Relaxed surfaces of LuS (Fm-3m)

Miller indices refer to the conventional cell with roughly a = 5.3 Å. A slab's termination, or an adsorbate's site, needn't be the most stable one. Unless it was free, the lattice is the bulk crystal's, which may come from another functional.

A (100) slab (6 Lu and 6 S atoms), relaxed in r2SCAN:
12
Lattice="3.7909 0 0 0 3.7909 0 0 0 28.6429" pbc="T T F"
S 1.895 1.895 7.426
Lu 0 0 7.82
S 0 0 10.341
Lu 1.895 1.895 10.252
Lu 0 0 12.926
S 1.895 1.895 12.999
S 0 0 15.644
Lu 1.895 1.895 15.717
S 1.895 1.895 18.302
Lu 0 0 18.391
Lu 1.895 1.895 20.823
S 0 0 21.217
